Relaxed surfaces of ZnSnAs2 (I-42d)

Miller indices refer to the conventional cell with roughly a = 5.9 Å, c = 11.8 Å. A slab's termination, or an adsorbate's site, needn't be the most stable one. Unless it was free, the lattice is the bulk crystal's, which may come from another functional.

A (101) slab (24 As, 12 Sn and 12 Zn atoms), relaxed in r2SCAN:
48
Lattice="5.8638 0 0 0 13.1469 0 0 0 30.0246" pbc="T T F"
As 4.89 11.523 7.245
As 0.787 0.021 7.923
Zn 5.479 9.375 8.226
Zn 2.85 4.999 8.311
As 4.391 7.083 8.309
Sn 2.864 11.75 8.999
Sn 0.347 5.285 9.084
As 4.369 3.458 9.6
As 1.448 9.673 9.784
Sn 5.715 1.168 10.176
Sn 3.057 7.756 10.526
As 4.233 12.402 11.155
As 1.49 5.864 11.366
Zn 3.007 3.948 11.649
Zn 5.855 10.553 11.634
As 1.543 1.969 12.128
As 4.594 8.59 12.449
Zn 2.829 0.043 12.978
Zn 5.862 6.598 13.147
As 1.406 11.262 13.525
As 4.381 4.687 13.583
Sn 0.036 2.661 14.21
Sn 2.871 9.236 14.333
As 4.268 0.705 14.859
As 1.336 7.237 15.084
Sn 5.803 11.853 15.61
Sn 2.968 5.281 15.734
As 1.449 3.255 16.36
As 4.338 9.827 16.418
Zn 2.93 1.345 16.797
Zn 5.761 7.9 16.965
As 1.662 12.5 17.494
As 4.475 5.974 17.815
Zn 0.076 3.995 18.294
Zn 2.923 10.536 18.31
As 4.422 2.078 18.577
As 1.301 8.687 18.789
Sn 0.125 0.187 19.418
Sn 2.784 6.775 19.767
As 4.38 11.417 20.159
As 1.437 4.485 20.343
Sn 3.279 2.658 20.859
Sn 5.795 9.339 20.945
As 1.459 0.86 21.634
Zn 5.782 2.943 21.633
Zn 2.547 11.714 21.717
As 3.719 7.922 22.02
As 1.959 9.566 22.698
